Relaxed structures from a DFT study of these cases:
- solid Al(C5H7O3)3 (C5H7O3 has SMILES COC(=O)C=C(C)[O-]); molecular crystal, 2 formula units per primitive cell
- gaseous Al(C5H7O3)3 (C5H7O3 has SMILES COC(=O)C=C(C)[O-]); 2 formula units per primitive cell

They can include metastable forms, forms that only their symmetry keeps from distorting, and reference structures, such as a clean host or a free molecule. Many lattices were held, and may come from another functional.

The crystal (Al(C5H7O3)3), relaxed in rev-vdW-DF2 with the lattice free:
{"group": "P-1", "cell": {"a": 6.328, "b": 9.983, "c": 14.411, "alpha": 90.59, "beta": 92.67, "gamma": 99.88}, "sites": [["Al", "2i", 0.3828, 0.6479, 0.7414], ["C", "2i", 0.0406, 0.9765, 0.6357], ["C", "2i", 0.0984, 0.3049, 0.0463], ["C", "2i", 0.1197, 0.3845, 0.7366], ["C", "2i", 0.2148, 0.6413, 0.3502], ["C", "2i", 0.2322, 0.9874, 0.1622], ["C", "2i", 0.2346, 0.7903, 0.8908], ["C", "2i", 0.2557, 0.3283, 0.495], ["C", "2i", 0.2573, 0.3284, 0.7998], ["C", "2i", 0.3003, 0.8372, 0.604], ["C", "2i", 0.4049, 0.9018, 0.8874], ["C", "2i", 0.4064, 0.6561, 0.0979], ["C", "2i", 0.4183, 0.1033, 0.166], ["C", "2i", 0.4247, 0.2971, 0.4323], ["C", "2i", 0.4512, 0.4042, 0.8338], ["C", "2i", 0.4712, 0.8128, 0.5502], ["H", "2i", 0.0419, 0.9539, 0.4049], ["H", "2i", 0.0488, 0.3904, 0.0084], ["H", "2i", 0.073, 0.1136, 0.345], ["H", "2i", 0.0814, 0.0283, 0.1608], ["H", "2i", 0.1145, 0.3466, 0.4524], ["H", "2i", 0.122, 0.0277, 0.6988], ["H", "2i", 0.1523, 0.6253, 0.4199], ["H", "2i", 0.1626, 0.3379, 0.1164], ["H", "2i", 0.2065, 0.2246, 0.8225], ["H", "2i", 0.208, 0.2459, 0.5438], ["H", "2i", 0.2182, 0.263, 0.0078], ["H", "2i", 0.2315, 0.9204, 0.1013], ["H", "2i", 0.2377, 0.9263, 0.2254], ["H", "2i", 0.2448, 0.6487, 0.1249], ["H", "2i", 0.2452, 0.5448, 0.3211], ["H", "2i", 0.3176, 0.4225, 0.5356], ["H", "2i", 0.3616, 0.718, 0.3535], ["H", "2i", 0.3892, 0.5971, 0.0319], ["H", "2i", 0.3998, 0.9905, 0.9314], ["H", "2i", 0.4698, 0.7629, 0.0837], ["H", "2i", 0.4823, 0.1201, 0.5072], ["O", "2i", 0.0639, 0.6991, 0.2902], ["O", "2i", 0.082, 0.8061, 0.9501], ["O", "2i", 0.1547, 0.5036, 0.7042], ["O", "2i", 0.2009, 0.9402, 0.5756], ["O", "2i", 0.2176, 0.6788, 0.8455], ["O", "2i", 0.2322, 0.7705, 0.6744], ["O", "2i", 0.4015, 0.2043, 0.2207], ["O", "2i", 0.4669, 0.38, 0.3642], ["O", "2i", 0.4778, 0.4716, 0.189]]}

A free molecule (1 Al, 15 C, 21 H and 9 O atoms), relaxed in rev-vdW-DF2:
46
pbc="F F F"
H 3.38 -0.184 2.879
H -3.545 -2.51 0.45
H -0.438 3.282 -2.794
H 3.225 -4.177 0.963
H 2.531 -3.13 -0.335
H 1.479 -3.718 0.989
H -1.842 -1.081 -3.385
H -2.397 -2.742 -3.825
H -0.792 -2.489 -3.039
H 3.507 1.484 -3.71
H 2.627 0.078 -2.996
H 3.419 1.27 -1.92
H 1.403 2.544 3.773
H 2.419 3.162 2.463
H 3.126 2.048 3.681
H -3.335 -0.501 3.285
H -2.261 -1.859 3.651
H -3.81 -2.16 2.795
H -3.505 2.678 -1.205
H -2.558 3.998 -1.968
H -2.673 3.858 -0.183
O 2.889 -2.265 1.544
O -2.51 -2.34 -1.843
O 1.706 1.962 -2.915
O 1.142 -1.185 0.625
O -0.961 -0.961 -0.969
O 1.009 0.788 -1.126
O 0.755 1.353 1.495
O -1.223 -0.445 1.68
O -1.389 1.54 -0.105
C 2.123 -1.155 1.43
C -1.993 -1.675 -0.782
C 0.775 1.712 -1.964
C 2.511 -0.066 2.236
C -2.673 -1.86 0.439
C -0.374 2.528 -2.012
C 1.799 1.132 2.222
C -2.24 -1.237 1.608
C -1.391 2.399 -1.069
C 2.497 -3.392 0.732
C -1.833 -2.144 -3.102
C 2.89 1.138 -2.874
C 2.229 2.28 3.093
C -2.968 -1.466 2.903
C -2.597 3.296 -1.126
Al -0.132 0.213 0.308

A free molecule (1 Al, 15 C, 21 H and 9 O atoms), relaxed in rev-vdW-DF2:
46
pbc="F F F"
H 3.463 -0.095 2.876
H -3.669 -2.24 0.568
H -0.502 2.899 -3.093
H 2.484 -3.172 -0.176
H 1.466 -3.685 1.203
H 3.204 -4.168 1.146
H -1.81 -1.099 -3.288
H -2.501 -2.72 -3.683
H -0.887 -2.58 -2.887
H 3.44 1.032 -3.878
H 2.618 -0.252 -2.911
H 3.429 1.107 -2.075
H 1.539 2.694 3.693
H 2.532 3.244 2.336
H 3.254 2.174 3.585
H -3.336 -0.155 3.324
H -2.354 -1.561 3.761
H -3.912 -1.801 2.901
H -3.485 2.55 -1.296
H -2.576 3.749 -2.274
H -2.616 3.859 -0.483
O 2.909 -2.228 1.65
O -2.597 -2.246 -1.716
O 1.663 1.609 -3.093
O 1.151 -1.165 0.731
O -0.951 -0.964 -0.872
O 1.056 0.716 -1.119
O 0.829 1.416 1.481
O -1.2 -0.319 1.746
O -1.313 1.583 -0.13
C 2.156 -1.113 1.505
C -2.041 -1.582 -0.675
C 0.772 1.492 -2.081
C 2.581 0.007 2.249
C -2.748 -1.661 0.543
C -0.395 2.274 -2.21
C 1.885 1.212 2.196
C -2.276 -1.032 1.693
C -1.366 2.289 -1.21
C 2.479 -3.385 0.902
C -1.894 -2.149 -2.973
C 2.865 0.817 -2.972
C 2.346 2.391 3.008
C -3.027 -1.158 2.989
C -2.577 3.171 -1.342
Al -0.088 0.246 0.352
